Relaxed structures from a DFT study of the aqueous cleavage of the Si-O bond of Si(OH)3-OCH3 (a cluster model of deposited SiO2) by OH⁻; 3 further explicit waters

They can include metastable forms and fragments. Learned potentials proposed many of the starting structures.

The reactants' complex (1 C, 13 H, 8 O and 1 Si atoms, charge -1, singlet), relaxed in B3LYP-D4 in a continuum of water:
23
pbc="F F F"
C -2.915 -0.248 -0.024
O -1.568 -0.38 0.432
Si -0.397 -1.252 -0.39
O 0.926 -1.247 0.476
O -1.027 -2.744 -0.752
O -0.264 -0.601 -1.904
O -0.337 2.093 0.941
O 1.064 1.821 -1.494
O 1.335 0.454 2.451
O 2.996 0.035 -0.55
H -3.408 -1.232 -0.088
H -3.464 0.377 0.695
H -2.954 0.233 -1.015
H -0.904 1.31 0.763
H -1.103 -3.37 -0.018
H 0.158 0.291 -1.908
H 0.335 1.712 1.553
H 0.596 2.038 -0.654
H 1.853 1.308 -1.202
H 2.238 -0.52 -0.185
H 2.286 0.635 2.428
H 3.372 -0.49 -1.272
H 1.181 -0.223 1.72

The products' complex (1 C, 13 H, 8 O and 1 Si atoms, charge -1, singlet), relaxed in B3LYP-D4 in a continuum of water:
23
pbc="F F F"
C 0.772 -2.929 0.191
O 0.699 -2.011 1.273
Si 0.384 1.291 -0.095
O -0.356 2.766 -0.189
O -0.528 0.111 0.454
O 0.9 0.855 -1.626
O 1.71 1.639 0.829
O -2.884 2.563 -1.273
O -3.021 0.032 -0.278
O 2.988 -0.649 1.671
H -0.233 -3.269 -0.116
H 1.352 -3.807 0.512
H 1.273 -2.482 -0.687
H -1.248 2.765 -0.613
H 0.185 -1.19 0.964
H 1.469 1.494 -2.08
H 2.237 0.858 1.127
H -2.877 2.506 -2.24
H -3.039 1.633 -0.96
H -2.056 0.032 0.039
H -3.558 -0.01 0.527
H 3.637 -0.96 1.023
H 2.194 -1.239 1.548

An intermediate (1 C, 13 H, 8 O and 1 Si atoms, charge -1, singlet), relaxed in B3LYP-D4 in a continuum of water:
23
pbc="F F F"
C 0.747 -0.695 -1.55
O 0.45 0.111 -0.42
Si -1.231 0.596 0.004
O -0.621 1.339 1.393
O -1.659 -1.052 0.075
O -1.345 1.398 -1.478
O -2.861 1.128 0.417
O 2.135 2.236 -0.612
O -0.123 -2.73 1.666
O 2.027 -0.885 1.528
H 1.842 -0.762 -1.66
H 0.348 -1.716 -1.431
H 0.332 -0.262 -2.475
H 0.334 1.248 1.513
H -2.602 -1.169 0.257
H -2.202 1.834 -1.587
H -3.062 1.058 1.36
H 1.491 1.484 -0.542
H 1.68 2.894 -1.158
H 0.708 -2.211 1.711
H -0.7 -2.17 1.096
H 1.475 -0.486 0.802
H 2.836 -1.187 1.091
